Relaxed surfaces of HfSe3 (P21/m)

Miller indices refer to the conventional cell with roughly a = 5.5 Å, b = 3.7 Å, c = 9.6 Å, beta = 97.5°. A slab's termination, or an adsorbate's site, needn't be the most stable one. Unless it was free, the lattice is the bulk crystal's, which may come from another functional.

A (001) slab (4 Hf and 12 Se atoms), relaxed in r2SCAN+rVV10:
16
Lattice="3.7261 0 0 0 5.4044 0 0 0 30.5819" pbc="T T F"
Se 2.795 0.799 7.514
Se 2.795 3.158 7.509
Hf 0.932 1.982 9.125
Se 0.932 4.684 10.098
Se 2.795 1.984 11.09
Hf 2.795 4.683 12.062
Se 0.932 0.474 13.654
Se 0.932 3.52 13.697
Se 2.795 1.885 16.885
Se 2.795 4.93 16.928
Hf 0.932 0.721 18.52
Se 0.932 3.421 19.492
Se 2.795 0.721 20.484
Hf 2.795 3.423 21.457
Se 0.932 2.246 23.073
Se 0.932 4.605 23.068

A (10-3) slab (8 Hf and 24 Se atoms), relaxed in r2SCAN+rVV10:
32
Lattice="3.7261 0 0 0 17.6504 0 0 0 31.5432" pbc="T T F"
Se 0.932 2.804 7.778
Se 0.932 0.586 8.603
Hf 2.795 2.244 9.738
Se 0.932 15.586 10.407
Se 0.932 3.423 11.215
Se 0.932 13.536 11.57
Se 2.795 0.489 11.797
Hf 2.795 15.37 12.388
Se 0.932 10.957 13.265
Hf 0.932 1.627 13.414
Se 0.932 16.43 14.048
Se 2.795 3.481 14.092
Se 0.932 8.952 14.503
Se 2.795 13.613 14.631
Hf 2.795 10.809 15.252
Se 2.795 1.525 15.407
Se 0.932 6.306 16.136
Hf 0.932 14.673 16.291
Se 0.932 11.868 16.912
Se 2.795 16.53 17.04
Se 0.932 4.351 17.451
Se 2.795 9.051 17.496
Hf 2.795 6.204 18.129
Se 2.795 14.525 18.279
Hf 0.932 10.112 19.155
Se 0.932 7.342 19.746
Se 2.795 11.946 19.973
Se 2.795 4.408 20.328
Se 2.795 9.895 21.136
Hf 0.932 5.587 21.805
Se 2.795 7.245 22.94
Se 2.795 5.027 23.766

A (102) slab (8 Hf and 24 Se atoms), relaxed in r2SCAN+rVV10:
32
Lattice="3.7261 0 0 0 15.2851 0 0 0 29.5823" pbc="T T F"
Se 2.795 5.273 7.483
Se 0.932 2.595 8.561
Se 2.795 7.203 8.839
Hf 0.932 5.301 9.456
Hf 2.795 1.641 10.192
Se 0.932 14.892 10.424
Se 2.795 9.658 10.794
Se 2.795 4.194 11.091
Se 0.932 6.901 11.899
Se 0.932 1.229 12.145
Se 2.795 11.535 12.223
Hf 0.932 9.615 12.79
Hf 2.795 5.715 13.472
Se 0.932 3.785 14.001
Se 2.795 13.922 14.12
Se 2.795 8.419 14.354
Se 0.932 11.133 15.228
Se 0.932 5.63 15.463
Se 2.795 0.482 15.581
Hf 0.932 13.837 16.111
Hf 2.795 9.938 16.793
Se 2.795 3.038 17.437
Se 0.932 8.017 17.359
Se 2.795 12.652 17.684
Se 0.932 0.074 18.491
Se 0.932 9.894 18.788
Se 2.795 4.661 19.159
Hf 0.932 2.626 19.39
Hf 2.795 14.251 20.126
Se 0.932 12.349 20.743
Se 2.795 1.673 21.021
Se 0.932 14.279 22.1

A (10-2) slab (6 Hf and 18 Se atoms), relaxed in r2SCAN+rVV10:
24
Lattice="3.7261 0 0 0 13.3839 0 0 0 30.525" pbc="T T F"
Se 0.932 2.852 7.687
Se 0.932 0.869 8.978
Hf 2.795 2.734 9.724
Se 0.932 4.206 10.909
Se 0.932 12.039 11.312
Se 2.795 1.464 12.11
Se 0.932 10.3 12.904
Hf 2.795 12.27 13.291
Hf 0.932 2.926 13.441
Se 2.795 4.884 13.713
Se 0.932 0.293 14.675
Se 0.932 8.098 15.116
Se 2.795 3.248 15.409
Se 2.795 11.053 15.85
Se 0.932 6.462 16.812
Hf 2.795 8.42 17.084
Hf 0.932 12.46 17.234
Se 2.795 1.046 17.621
Se 0.932 9.882 18.415
Se 2.795 12.691 19.213
Se 2.795 7.14 19.616
Hf 0.932 8.612 20.801
Se 2.795 10.477 21.547
Se 2.795 8.494 22.838
